Relaxed structures: Pa-3 RuSe2(100) on C2/m Ga2O3(100)

1 cell of RuSe2(100) on 2 of Ga2O3(100), with [001] along [001]; the film is strained by +2.1% and −2.5% in the plane and +0.2% along its normal. The learned potential PET-MAD placed the film on the substrate, for up to three pairs of terminations. DFT then relaxed up to 6 Å on each side of the interface, with the rest of the substrate held and the rest of the film rigid, and the same atoms of each slab alone.

The interface (32 Ga, 48 O, 16 Ru and 32 Se atoms), relaxed in r2SCAN+rVV10:
128
Lattice="0 5.807 0 -6.0793 0 0 0 0 60.48" pbc="T T F"
O -4.562 1.219 6.899
O -1.522 1.219 6.899
O -4.56 4.522 6.917
O -1.52 4.522 6.917
Ga -3.042 5.777 7.176
Ga -0.002 5.777 7.176
Ga -4.56 2.866 7.776
Ga -1.52 2.866 7.776
O -3.04 2.854 8.838
O 0 2.854 8.838
O -3.04 5.8 9.066
O 0 5.8 9.066
Ga -4.559 5.769 10.081
Ga -1.52 5.769 10.081
Ga -3.042 2.958 10.787
Ga -0.002 2.958 10.787
O -4.561 4.153 10.922
O -1.522 4.153 10.922
O -4.561 1.573 10.991
O -1.521 1.573 10.991
O -3.04 2.749 12.81
O 0 2.749 12.81
O -3.04 0.141 12.898
O 0 0.141 12.898
Ga -4.559 1.353 12.978
Ga -1.52 1.353 12.978
Ga -3.04 4.341 13.786
Ga 0 4.341 13.786
O -4.559 4.299 14.825
O -1.52 4.299 14.825
O -4.559 1.485 14.909
O -1.52 1.485 14.909
Ga -3.04 1.442 15.947
Ga 0 1.442 15.947
Ga -4.559 4.431 16.755
Ga -1.52 4.431 16.755
O -3.04 5.643 16.835
O 0 5.643 16.835
O -3.04 3.035 16.923
O 0 3.035 16.923
O -4.559 1.599 18.84
O -1.52 1.599 18.84
O -4.559 4.206 18.752
O -1.52 4.206 18.752
Ga -3.04 2.811 18.92
Ga 0 2.811 18.92
Ga -4.559 5.799 19.727
Ga -1.52 5.799 19.727
O -3.04 2.943 20.85
O 0 2.943 20.85
O -3.04 5.756 20.766
O 0 5.756 20.766
Ga -4.559 2.9 21.889
Ga -1.52 2.9 21.889
Ga -3.04 0.081 22.697
Ga 0 0.081 22.697
O -4.559 1.293 22.776
O -1.52 1.293 22.776
O -4.559 4.492 22.865
O -1.52 4.492 22.865
O -6.068 3.083 24.746
O -6.07 5.667 24.681
O -3.042 5.669 24.692
O -3.04 3.084 24.773
Ga -4.556 4.285 24.872
Ga -1.512 4.277 24.866
Ga -6.055 1.472 25.593
Ga -3.05 1.469 25.623
O -1.501 1.443 26.595
O -4.565 1.445 26.657
O -4.561 4.392 26.823
O -1.494 4.393 26.804
Ga -3.02 4.38 27.842
Ga -6.075 4.387 27.884
Ga -1.5 1.478 28.466
Ga -4.549 1.47 28.584
O -3.011 0.216 28.709
O -3.002 2.732 28.696
O -0.009 0.21 28.802
O -0.004 2.748 28.778
Se -2.551 4.605 31.335
Se -4.091 1.708 31.353
Ru -1.856 0.949 32.13
Ru -4.79 3.871 32.12
Se -5.59 0.301 32.704
Se -1.069 3.209 32.696
Se -2.547 0.348 34.282
Se -4.096 3.257 34.274
Ru -4.843 1.046 34.988
Ru -1.795 3.948 34.995
Se -1.056 1.731 35.718
Se -5.583 4.633 35.718
Se -4.101 1.732 37.252
Se -2.535 4.635 37.253
Ru -1.799 1.05 37.971
Ru -4.837 3.954 37.972
Se -5.577 0.368 38.692
Se -1.059 3.271 38.692
Se -2.536 0.368 40.235
Se -4.099 3.271 40.237
Ru -4.838 1.05 40.956
Ru -1.798 3.954 40.956
Se -1.06 1.732 41.675
Se -5.576 4.636 41.676
Se -4.101 1.732 43.22
Se -2.535 4.635 43.22
Ru -1.799 1.05 43.939
Ru -4.837 3.954 43.94
Se -5.577 0.368 44.66
Se -1.059 3.271 44.66
Se -2.536 0.368 46.203
Se -4.099 3.271 46.204
Ru -4.838 1.05 46.924
Ru -1.798 3.954 46.924
Se -1.06 1.732 47.642
Se -5.576 4.636 47.644
Se -4.083 1.746 49.189
Se -2.55 4.652 49.188
Ru -1.794 1.053 49.912
Ru -4.836 3.957 49.912
Se -5.584 0.359 50.61
Se -1.049 3.262 50.609
Se -2.538 0.319 52.239
Se -4.096 3.222 52.237
Ru -4.916 0.966 52.755
Ru -1.719 3.869 52.753
Se -1.04 1.716 53.584
Se -5.598 4.615 53.582

The strained slab of Pa-3 RuSe2(100) alone (16 Ru and 32 Se atoms), relaxed in r2SCAN+rVV10:
48
Lattice="0 5.807 0 -6.0793 0 0 0 0 35.84" pbc="T T F"
Se -4.043 1.749 6.795
Se -2.535 4.652 6.797
Ru -1.829 0.997 7.603
Ru -4.748 3.9 7.603
Se -5.548 0.342 8.165
Se -1.029 3.244 8.165
Se -2.513 0.381 9.75
Se -4.064 3.285 9.75
Ru -4.812 1.077 10.46
Ru -1.765 3.98 10.461
Se -1.024 1.761 11.189
Se -5.553 4.665 11.19
Se -4.071 1.76 12.723
Se -2.506 4.663 12.724
Ru -1.769 1.078 13.442
Ru -4.808 3.981 13.444
Se -5.548 0.395 14.163
Se -1.03 3.298 14.163
Se -2.507 0.395 15.706
Se -4.07 3.299 15.708
Ru -4.809 1.077 16.427
Ru -1.768 3.981 16.427
Se -1.031 1.76 17.146
Se -5.546 4.663 17.147
Se -4.071 1.76 18.691
Se -2.506 4.663 18.691
Ru -1.769 1.078 19.41
Ru -4.808 3.981 19.411
Se -5.548 0.395 20.131
Se -1.03 3.298 20.131
Se -2.507 0.395 21.674
Se -4.07 3.299 21.675
Ru -4.809 1.077 22.395
Ru -1.768 3.981 22.395
Se -1.031 1.76 23.114
Se -5.546 4.663 23.115
Se -4.054 1.774 24.66
Se -2.521 4.679 24.659
Ru -1.765 1.081 25.383
Ru -4.806 3.985 25.383
Se -5.554 0.386 26.081
Se -1.02 3.29 26.08
Se -2.509 0.347 27.71
Se -4.067 3.249 27.708
Ru -4.887 0.994 28.226
Ru -1.689 3.896 28.224
Se -1.011 1.743 29.055
Se -5.568 4.643 29.053
